Relaxed structures: P-4m2 InGaAs2(100) [zincblende (110)] on Fm-3m PbTe(110)

4 cells of InGaAs2(100) on 3 of PbTe(110), with [010] along [1-1-2]; the film is strained by −3.5% and −4.9% in the plane and +3.4% along its normal. The learned potential PET-MAD placed the film on the substrate, for up to three pairs of terminations. DFT then relaxed up to 6 Å on each side of the interface, with the rest of the substrate held and the rest of the film rigid, and the same atoms of each slab alone.

The interface (48 As, 24 Ga, 24 In, 30 Pb and 30 Te atoms), relaxed in r2SCAN+rVV10:
156
Lattice="4.6017 6.5078 0 -9.2034 6.5078 0 0 0 60.48" pbc="T T F"
Te -6.905 6.439 6.63
Te -2.303 6.439 6.63
Te 2.298 6.439 6.63
Pb -2.302 3.416 6.807
Pb 2.299 3.416 6.807
Pb -2.302 9.924 6.807
Pb -4.602 6.506 8.738
Pb 0 6.506 8.738
Pb 4.601 6.506 8.738
Te -0.003 3.228 8.861
Te -4.604 9.736 8.861
Te -0.003 9.736 8.861
Pb -2.301 3.254 11.272
Pb 2.301 3.254 11.272
Te -6.902 6.508 11.272
Te -2.301 6.508 11.272
Te 2.301 6.508 11.272
Pb -2.301 9.762 11.272
Pb 0 0 13.572
Te -4.602 3.254 13.572
Te 0 3.254 13.572
Pb -4.602 6.508 13.572
Pb 0 6.508 13.572
Te -4.602 9.762 13.572
Pb -2.301 3.254 15.873
Pb 2.301 3.254 15.873
Te -6.902 6.508 15.873
Te -2.301 6.508 15.873
Te 2.301 6.508 15.873
Pb -2.301 9.762 15.873
Pb 0 0 18.174
Te -4.602 3.254 18.174
Te 0 3.254 18.174
Pb -4.602 6.508 18.174
Pb 0 6.508 18.174
Te -4.602 9.762 18.174
Pb -2.301 3.254 20.475
Pb 2.301 3.254 20.475
Te -6.902 6.508 20.475
Te -2.301 6.508 20.475
Te 2.301 6.508 20.475
Pb -2.301 9.762 20.475
Pb 0 0 22.776
Te -4.602 3.254 22.776
Te 0 3.254 22.776
Pb -4.602 6.508 22.776
Pb 0 6.508 22.776
Te -4.602 9.762 22.776
Te -6.965 6.5 24.927
Pb -2.355 3.352 24.973
Te 2.153 6.507 25.094
Pb -2.306 9.736 25.103
Te -2.218 6.529 25.186
Pb 2.236 3.245 25.345
Pb -0.025 0.023 27.108
Te -4.404 3.321 27.174
Pb 0.043 6.729 27.293
Te -4.663 9.642 27.433
Te -0.027 3.272 27.726
Pb -5.374 6.551 27.767
In -7.824 6.664 29.84
As 3.238 6.472 29.857
As -1.803 9.718 30.016
In -5.773 10.435 29.981
As 1.095 2.79 30.074
In -3.903 3.738 30.139
As -3.772 6.291 30.109
In -1.442 7.248 30.38
As -2.389 2.837 32.051
Ga -0.129 3.686 32.055
As 0.06 6.098 32.101
Ga 2.362 6.931 32.102
As -7.006 6.058 32.236
As -4.761 9.36 32.168
Ga -4.758 6.931 32.255
Ga -2.462 10.136 32.315
As 0.809 3.024 34.267
In -3.534 3.677 34.256
As -3.69 6.236 34.337
As 3.173 6.244 34.319
In -1.211 6.896 34.259
In -8.189 6.983 34.324
In -5.92 10.194 34.31
As -1.389 9.448 34.371
As -2.393 2.854 36.445
Ga -0.137 3.698 36.444
As -6.995 6.108 36.445
As -0.093 6.107 36.445
Ga -4.739 6.952 36.444
Ga 2.163 6.952 36.444
As -4.694 9.361 36.445
Ga -2.438 10.206 36.444
As 0.862 2.971 38.578
In -3.589 3.676 38.579
As -3.739 6.225 38.578
As 3.163 6.225 38.578
In -8.191 6.93 38.579
In -1.288 6.93 38.579
As -1.438 9.479 38.578
In -5.89 10.184 38.579
As -2.393 2.854 40.714
Ga -0.137 3.698 40.712
As -6.995 6.108 40.714
As -0.093 6.107 40.714
Ga -4.739 6.952 40.712
Ga 2.163 6.952 40.712
As -4.694 9.361 40.714
Ga -2.438 10.206 40.712
As 0.862 2.971 42.846
In -3.589 3.676 42.848
As -3.739 6.225 42.846
As 3.163 6.225 42.846
In -8.191 6.93 42.848
In -1.288 6.93 42.848
As -1.438 9.479 42.846
In -5.89 10.184 42.848
As -2.393 2.854 44.982
Ga -0.137 3.698 44.98
As -6.995 6.108 44.982
As -0.093 6.107 44.982
Ga -4.739 6.952 44.98
Ga 2.163 6.952 44.98
As -4.694 9.361 44.982
Ga -2.438 10.206 44.98
As 0.862 2.971 47.114
In -3.589 3.676 47.116
As -3.739 6.225 47.114
As 3.163 6.225 47.114
In -8.191 6.93 47.116
In -1.288 6.93 47.116
As -1.438 9.479 47.114
In -5.89 10.184 47.116
Ga -0.163 3.704 49.203
Ga -4.765 6.958 49.203
Ga 2.137 6.958 49.203
Ga -2.464 10.211 49.203
As -2.429 2.866 49.292
As -7.031 6.12 49.292
As -0.129 6.12 49.292
As -4.73 9.374 49.292
As 0.879 2.967 51.291
As -3.723 6.221 51.291
As 3.18 6.221 51.291
As -1.422 9.475 51.291
In -3.552 3.66 51.548
In -8.153 6.913 51.548
In -1.251 6.913 51.548
In -5.852 10.167 51.548
Ga -0.471 3.918 53.046
Ga -5.073 7.172 53.046
Ga 1.83 7.172 53.046
Ga -2.772 10.426 53.046
As -2.511 2.922 53.874
As -7.113 6.176 53.874
As -0.21 6.176 53.874
As -4.812 9.43 53.874

The strained slab of P-4m2 InGaAs2(100) [zincblende (110)] alone (48 As, 24 Ga and 24 In atoms), relaxed in r2SCAN+rVV10:
96
Lattice="4.6017 6.5078 0 -9.2034 6.5078 0 0 0 38.4" pbc="T T F"
As 0.555 3.18 7.161
As -4.047 6.434 7.161
As 2.856 6.434 7.162
As -1.746 9.688 7.161
In -4.011 3.969 7.794
In -8.613 7.222 7.794
In -1.71 7.222 7.794
In -6.312 10.476 7.794
As -2.482 2.889 9.542
Ga -0.204 3.719 9.451
As -7.084 6.143 9.542
As -0.181 6.143 9.542
Ga -4.806 6.973 9.451
Ga 2.096 6.973 9.451
As -4.783 9.397 9.542
Ga -2.505 10.226 9.451
As 0.751 3.041 11.644
As -3.85 6.295 11.644
As 3.052 6.295 11.644
As -1.55 9.548 11.644
In -3.685 3.737 11.681
In -8.287 6.991 11.681
In -1.385 6.991 11.681
In -5.986 10.245 11.681
As -2.483 2.893 13.799
Ga -0.227 3.738 13.798
As -7.085 6.147 13.799
As -0.182 6.147 13.799
Ga -4.829 6.992 13.798
Ga 2.074 6.992 13.798
As -4.784 9.401 13.799
Ga -2.528 10.246 13.798
As 0.772 3.011 15.932
In -3.679 3.716 15.934
As -3.829 6.265 15.932
As 3.073 6.265 15.932
In -8.281 6.97 15.934
In -1.378 6.97 15.934
As -1.528 9.519 15.932
In -5.98 10.224 15.934
As -2.483 2.893 18.068
Ga -0.227 3.738 18.066
As -7.085 6.147 18.068
As -0.182 6.147 18.068
Ga -4.829 6.992 18.066
Ga 2.074 6.992 18.066
As -4.784 9.401 18.068
Ga -2.528 10.246 18.066
As 0.772 3.011 20.2
In -3.679 3.716 20.202
As -3.829 6.265 20.2
As 3.073 6.265 20.2
In -8.281 6.97 20.202
In -1.378 6.97 20.202
As -1.528 9.519 20.2
In -5.98 10.224 20.202
As -2.483 2.893 22.336
Ga -0.227 3.738 22.335
As -7.085 6.147 22.336
As -0.182 6.147 22.336
Ga -4.829 6.992 22.335
Ga 2.074 6.992 22.335
As -4.784 9.401 22.336
Ga -2.528 10.246 22.335
As 0.772 3.011 24.469
In -3.679 3.716 24.47
As -3.829 6.265 24.469
As 3.073 6.265 24.469
In -8.281 6.97 24.47
In -1.378 6.97 24.47
As -1.528 9.519 24.469
In -5.98 10.224 24.47
As -2.519 2.906 26.646
Ga -0.253 3.744 26.557
As -7.121 6.16 26.646
As -0.218 6.16 26.646
Ga -4.855 6.997 26.557
Ga 2.048 6.997 26.557
As -4.82 9.414 26.646
Ga -2.554 10.251 26.557
As 0.789 3.006 28.645
As -3.813 6.26 28.645
As 3.09 6.26 28.645
As -1.512 9.514 28.645
In -3.641 3.699 28.902
In -8.243 6.953 28.902
In -1.34 6.953 28.902
In -5.942 10.207 28.902
Ga -0.561 3.958 30.401
Ga -5.162 7.212 30.401
Ga 1.74 7.212 30.401
Ga -2.862 10.466 30.401
As -2.601 2.962 31.228
As -7.203 6.216 31.228
As -0.3 6.216 31.228
As -4.902 9.47 31.228

The interface (48 As, 24 Ga, 24 In, 30 Pb and 30 Te atoms), relaxed in r2SCAN+rVV10:
156
Lattice="4.6017 6.5078 0 -9.2034 6.5078 0 0 0 61.44" pbc="T T F"
Te -6.905 6.439 6.941
Te -2.303 6.439 6.941
Te 2.298 6.439 6.941
Pb -2.302 3.416 7.118
Pb 2.299 3.416 7.118
Pb -2.302 9.924 7.118
Pb -4.602 6.506 9.048
Pb 0 6.506 9.048
Pb 4.601 6.506 9.048
Te -0.003 3.228 9.171
Te -4.604 9.736 9.171
Te -0.003 9.736 9.171
Pb -2.301 3.254 11.582
Pb 2.301 3.254 11.582
Te -6.902 6.508 11.582
Te -2.301 6.508 11.582
Te 2.301 6.508 11.582
Pb -2.301 9.762 11.582
Pb 0 0 13.883
Te -4.602 3.254 13.883
Te 0 3.254 13.883
Pb -4.602 6.508 13.883
Pb 0 6.508 13.883
Te -4.602 9.762 13.883
Pb -2.301 3.254 16.184
Pb 2.301 3.254 16.184
Te -6.902 6.508 16.184
Te -2.301 6.508 16.184
Te 2.301 6.508 16.184
Pb -2.301 9.762 16.184
Pb 0 0 18.485
Te -4.602 3.254 18.485
Te 0 3.254 18.485
Pb -4.602 6.508 18.485
Pb 0 6.508 18.485
Te -4.602 9.762 18.485
Pb -2.301 3.254 20.786
Pb 2.301 3.254 20.786
Te -6.902 6.508 20.786
Te -2.301 6.508 20.786
Te 2.301 6.508 20.786
Pb -2.301 9.762 20.786
Pb 0 0 23.086
Te -4.602 3.254 23.086
Te 0 3.254 23.086
Pb -4.602 6.508 23.086
Pb 0 6.508 23.086
Te -4.602 9.762 23.086
Te 2.328 6.516 25.41
Pb -2.231 9.796 25.375
Te -2.352 6.474 25.542
Pb -6.804 9.829 25.474
Te -6.905 6.538 25.627
Pb -2.256 3.237 25.756
Te -4.468 9.779 27.433
Pb -0.031 6.742 27.577
Te -0.144 9.805 27.561
Pb -4.588 6.717 27.654
Pb -9.159 6.552 27.759
Te 0.078 3.171 28.108
As -3.098 2.701 30.449
As -7.629 5.938 30.456
As -0.836 6.065 30.505
As -5.474 9.256 30.478
Ga -0.853 3.616 30.716
Ga -3.38 10.179 31.246
Ga -5.632 7.017 31.326
Ga 1.255 6.987 31.293
In -4.105 3.421 32.75
In -8.783 6.796 32.728
As 0.219 2.845 32.845
In -1.871 6.762 32.817
In -6.481 9.895 32.85
As -4.311 5.984 33.036
As 2.595 5.97 33.012
As -2.01 9.324 33.025
As -3.016 2.675 35.017
Ga -0.743 3.499 35.038
As -0.709 5.924 35.012
As -7.65 5.969 34.978
Ga -5.369 6.759 35.115
Ga 1.558 6.77 35.095
As -5.301 9.171 35.05
Ga -3.057 10.062 35.111
As 0.264 2.792 37.19
In -4.188 3.497 37.191
As -4.338 6.045 37.19
As 2.565 6.045 37.19
In -8.789 6.751 37.191
In -1.887 6.751 37.191
As -2.037 9.299 37.19
In -6.488 10.005 37.191
As -2.992 2.674 39.326
Ga -0.736 3.518 39.324
As -7.593 5.928 39.326
As -0.691 5.928 39.326
Ga -5.337 6.772 39.324
Ga 1.565 6.772 39.324
As -5.293 9.182 39.326
Ga -3.037 10.026 39.324
As 0.264 2.792 41.458
In -4.188 3.497 41.459
As -4.338 6.045 41.458
As 2.565 6.045 41.458
In -8.789 6.751 41.459
In -1.887 6.751 41.459
As -2.037 9.299 41.458
In -6.488 10.005 41.459
As -2.992 2.674 43.594
Ga -0.736 3.518 43.592
As -7.593 5.928 43.594
As -0.691 5.928 43.594
Ga -5.337 6.772 43.592
Ga 1.565 6.772 43.592
As -5.293 9.182 43.594
Ga -3.037 10.026 43.592
As 0.264 2.792 45.726
In -4.188 3.497 45.728
As -4.338 6.045 45.726
As 2.565 6.045 45.726
In -8.789 6.751 45.728
In -1.887 6.751 45.728
As -2.037 9.299 45.726
In -6.488 10.005 45.728
As -2.992 2.674 47.862
Ga -0.736 3.518 47.861
As -7.593 5.928 47.862
As -0.691 5.928 47.862
Ga -5.337 6.772 47.861
Ga 1.565 6.772 47.861
As -5.293 9.182 47.862
Ga -3.037 10.026 47.861
As 0.253 2.814 50.004
In -4.187 3.512 49.976
As -4.349 6.068 50.004
As 2.554 6.068 50.004
In -8.789 6.766 49.976
In -1.887 6.766 49.976
As -2.048 9.322 50.004
In -6.488 10.019 49.976
As -2.986 2.669 52.117
As -7.588 5.923 52.117
As -0.685 5.923 52.117
As -5.287 9.177 52.117
Ga -0.714 3.502 52.194
Ga -5.316 6.756 52.194
Ga 1.587 6.756 52.194
Ga -3.015 10.01 52.194
In 0.075 0.498 53.845
In -4.527 3.752 53.845
In 2.376 3.752 53.845
In -2.226 7.005 53.845
As 0.042 2.963 54.487
As -4.56 6.216 54.487
As 2.342 6.216 54.487
As -2.259 9.47 54.487

The strained slab of P-4m2 InGaAs2(100) [zincblende (110)] alone (48 As, 24 Ga and 24 In atoms), relaxed in r2SCAN+rVV10:
96
Lattice="4.6017 6.5078 0 -9.2034 6.5078 0 0 0 38.4" pbc="T T F"
As -3.119 2.769 7.166
As -7.721 6.023 7.165
As -0.818 6.023 7.165
As -5.42 9.277 7.166
Ga -1.079 3.767 7.999
Ga -5.681 7.021 7.999
Ga 1.222 7.021 7.999
Ga -3.38 10.275 7.999
In -4.16 3.506 9.49
In -8.762 6.76 9.49
In -1.859 6.76 9.49
In -6.461 10.014 9.489
As 0.274 2.811 9.752
As -4.328 6.065 9.752
As 2.575 6.065 9.752
As -2.027 9.319 9.752
As -3.039 2.714 11.742
As -7.641 5.968 11.742
As -0.738 5.968 11.742
As -5.34 9.222 11.742
Ga -0.771 3.551 11.846
Ga -5.373 6.805 11.846
Ga 1.53 6.805 11.846
Ga -3.072 10.059 11.846
As 0.254 2.82 13.931
In -4.198 3.525 13.933
As -4.348 6.074 13.931
As 2.554 6.074 13.931
In -8.8 6.779 13.933
In -1.897 6.779 13.933
As -2.047 9.328 13.931
In -6.499 10.033 13.933
As -3.002 2.702 16.067
Ga -0.746 3.547 16.065
As -7.604 5.956 16.067
As -0.701 5.956 16.067
Ga -5.348 6.801 16.065
Ga 1.555 6.801 16.065
As -5.303 9.21 16.067
Ga -3.047 10.055 16.065
As 0.254 2.82 18.2
In -4.198 3.525 18.201
As -4.348 6.074 18.2
As 2.554 6.074 18.2
In -8.8 6.779 18.201
In -1.897 6.779 18.201
As -2.047 9.328 18.2
In -6.499 10.033 18.201
As -3.002 2.702 20.335
Ga -0.746 3.547 20.334
As -7.604 5.956 20.335
As -0.701 5.956 20.335
Ga -5.348 6.801 20.334
Ga 1.555 6.801 20.334
As -5.303 9.21 20.335
Ga -3.047 10.055 20.334
As 0.254 2.82 22.468
In -4.198 3.525 22.469
As -4.348 6.074 22.468
As 2.554 6.074 22.468
In -8.8 6.779 22.469
In -1.897 6.779 22.469
As -2.047 9.328 22.468
In -6.499 10.033 22.469
As -3.002 2.702 24.604
Ga -0.746 3.547 24.602
As -7.604 5.956 24.604
As -0.701 5.956 24.604
Ga -5.348 6.801 24.602
Ga 1.555 6.801 24.602
As -5.303 9.21 24.604
Ga -3.047 10.055 24.602
As 0.242 2.842 26.746
In -4.198 3.54 26.718
As -4.359 6.096 26.746
As 2.543 6.096 26.746
In -8.8 6.794 26.718
In -1.897 6.794 26.718
As -2.058 9.35 26.746
In -6.499 10.048 26.718
As -2.997 2.697 28.858
Ga -0.725 3.531 28.936
As -7.598 5.951 28.858
As -0.696 5.951 28.858
Ga -5.327 6.785 28.936
Ga 1.576 6.785 28.936
As -5.297 9.205 28.858
Ga -3.026 10.039 28.936
In 0.064 0.526 30.586
In -4.537 3.78 30.586
In 2.365 3.78 30.586
In -2.236 7.034 30.586
As 0.031 2.991 31.229
As -4.571 6.245 31.229
As 2.332 6.245 31.229
As -2.27 9.499 31.229
